Relaxed structures: BeCu2GeSe4

In BeCu2GeSe4, a fraction x of the Cu atoms was replaced by Ag. Every composition used one cell of 8 atoms with 2 of these sites, and the atoms and the lattice relaxed.

BeCu2GeSe4 (I-42m), relaxed in vdW-DF3-opt2 (Quantum ESPRESSO):
{"group": "I-42m", "cell": {"a": 5.404, "c": 11.19}, "sites": [["Be", "2a", 0, 0, 0], ["Cu", "4d", 0, 0.5, 0.25], ["Ge", "2b", 0, 0, 0.5], ["Se", "8i", 0.2343, 0.2343, 0.8763]]}

BeCu2GeSe4 (I-42m), relaxed in BLYP (VASP):
{"group": "I-42m", "cell": {"a": 5.57, "c": 11.543}, "sites": [["Be", "2a", 0, 0, 0], ["Cu", "4d", 0, 0.5, 0.25], ["Ge", "2b", 0, 0, 0.5], ["Se", "8i", 0.2327, 0.2327, 0.8775]]}

BeCu2GeSe4 (I-42m), relaxed in r2SCAN+rVV10 (our DFT code):
{"group": "I-42m", "cell": {"a": 5.359, "c": 11.168}, "sites": [["Be", "2a", 0, 0, 0], ["Cu", "4d", 0, 0.5, 0.25], ["Ge", "2b", 0, 0, 0.5], ["Se", "8i", 0.2377, 0.2377, 0.8773]]}

BeCu2GeSe4 (I-42m), relaxed in HISS (our DFT code):
{"group": "I-42m", "cell": {"a": 5.343, "c": 11.333}, "sites": [["Be", "2a", 0, 0, 0], ["Cu", "4d", 0, 0.5, 0.25], ["Ge", "2b", 0, 0, 0.5], ["Se", "8i", 0.2409, 0.2409, 0.881]]}

BeCuAgGeSe4 (I-4), relaxed in PBEsol (our DFT code):
{"group": "I-4", "cell": {"a": 5.419, "c": 11.577}, "sites": [["Ag", "2d", 0, 0.5, 0.75], ["Be", "2a", 0, 0, 0], ["Cu", "2c", 0, 0.5, 0.25], ["Ge", "2b", 0, 0, 0.5], ["Se", "8g", 0.2217, 0.7487, 0.1167]]}

BeCuAgGeSe4 (I-4), relaxed in vdW-DF3-opt2 (Quantum ESPRESSO):
{"group": "I-4", "cell": {"a": 5.454, "c": 11.722}, "sites": [["Ag", "2d", 0, 0.5, 0.75], ["Be", "2a", 0, 0, 0], ["Cu", "2c", 0, 0.5, 0.25], ["Ge", "2b", 0, 0, 0.5], ["Se", "8g", 0.2203, 0.7496, 0.1162]]}

BeCuAgGeSe4 (I-4), relaxed in BLYP (VASP):
{"group": "I-4", "cell": {"a": 5.625, "c": 12.077}, "sites": [["Ag", "2d", 0, 0.5, 0.75], ["Be", "2a", 0, 0, 0], ["Cu", "2c", 0, 0.5, 0.25], ["Ge", "2b", 0, 0, 0.5], ["Se", "8g", 0.2194, 0.7514, 0.115]]}

BeCuAgGeSe4 (I-4), relaxed in r2SCAN+rVV10 (our DFT code):
{"group": "I-4", "cell": {"a": 5.402, "c": 11.731}, "sites": [["Ag", "2d", 0, 0.5, 0.75], ["Be", "2a", 0, 0, 0], ["Cu", "2c", 0, 0.5, 0.25], ["Ge", "2b", 0, 0, 0.5], ["Se", "8g", 0.2238, 0.7461, 0.1149]]}

BeCuAgGeSe4 (I-4), relaxed in HSE06 (our DFT code):
{"group": "I-4", "cell": {"a": 5.407, "c": 11.937}, "sites": [["Ag", "2d", 0, 0.5, 0.75], ["Be", "2a", 0, 0, 0], ["Cu", "2c", 0, 0.5, 0.25], ["Ge", "2b", 0, 0, 0.5], ["Se", "8g", 0.2267, 0.7464, 0.1126]]}

BeCuAgGeSe4 (I-4), relaxed in HISS (our DFT code):
{"group": "I-4", "cell": {"a": 5.381, "c": 11.922}, "sites": [["Ag", "2d", 0, 0.5, 0.75], ["Be", "2a", 0, 0, 0], ["Cu", "2c", 0, 0.5, 0.25], ["Ge", "2b", 0, 0, 0.5], ["Se", "8g", 0.2284, 0.7451, 0.1118]]}

BeAg2GeSe4 (I-42m), relaxed in PBEsol (our DFT code):
{"group": "I-42m", "cell": {"a": 5.372, "c": 12.457}, "sites": [["Ag", "4d", 0, 0.5, 0.25], ["Be", "2a", 0, 0, 0], ["Ge", "2b", 0, 0, 0.5], ["Se", "8i", 0.2378, 0.2378, 0.8911]]}

BeAg2GeSe4 (I-42m), relaxed in r2SCAN+rVV10 (our DFT code):
{"group": "I-42m", "cell": {"a": 5.346, "c": 12.701}, "sites": [["Ag", "4d", 0, 0.5, 0.25], ["Be", "2a", 0, 0, 0], ["Ge", "2b", 0, 0, 0.5], ["Se", "8i", 0.2396, 0.2396, 0.8932]]}

BeAg2GeSe4 (I-42m), relaxed in HSE06 (our DFT code):
{"group": "I-42m", "cell": {"a": 5.385, "c": 12.771}, "sites": [["Ag", "4d", 0, 0.5, 0.25], ["Be", "2a", 0, 0, 0], ["Ge", "2b", 0, 0, 0.5], ["Se", "8i", 0.2404, 0.2404, 0.8945]]}

BeAg2GeSe4 (I-42m), relaxed in HISS (our DFT code):
{"group": "I-42m", "cell": {"a": 5.36, "c": 12.754}, "sites": [["Ag", "4d", 0, 0.5, 0.25], ["Be", "2a", 0, 0, 0], ["Ge", "2b", 0, 0, 0.5], ["Se", "8i", 0.2417, 0.2417, 0.8952]]}
